Relaxed crystal structures

RbDySe2 (R-3m), relaxed in r2SCAN+rVV10:
{"group": "R-3m", "cell": {"a": 4.187, "c": 23.683}, "sites": [["Rb", "3a", 0, 0, 0], ["Dy", "3b", 0, 0, 0.5], ["Se", "6c", 0, 0, 0.2324]]}

RbDyS2 (R-3m), relaxed in r2SCAN+rVV10:
{"group": "R-3m", "cell": {"a": 4.035, "c": 22.829}, "sites": [["Rb", "3a", 0, 0, 0], ["Dy", "3b", 0, 0, 0.5], ["S", "6c", 0, 0, 0.2312]]}

RbDyTe2 (R-3m), relaxed in r2SCAN+rVV10:
{"group": "R-3m", "cell": {"a": 4.475, "c": 25.301}, "sites": [["Rb", "3a", 0, 0, 0], ["Dy", "3b", 0, 0, 0.5], ["Te", "6c", 0, 0, 0.2338]]}

CsDySe2 (R-3m), relaxed in r2SCAN+rVV10:
{"group": "R-3m", "cell": {"a": 4.2, "c": 24.935}, "sites": [["Cs", "3a", 0, 0, 0], ["Dy", "3b", 0, 0, 0.5], ["Se", "6c", 0, 0, 0.2289]]}

TlDyS2 (R-3m), relaxed in r2SCAN+rVV10:
{"group": "R-3m", "cell": {"a": 3.983, "c": 22.375}, "sites": [["Tl", "3a", 0, 0, 0], ["Dy", "3b", 0, 0, 0.5], ["S", "6c", 0, 0, 0.2333]]}

FrDySe2 (R-3m), relaxed in r2SCAN+rVV10:
{"group": "R-3m", "cell": {"a": 4.213, "c": 25.415}, "sites": [["Fr", "3a", 0, 0, 0], ["Dy", "3b", 0, 0, 0.5], ["Se", "6c", 0, 0, 0.2274]]}
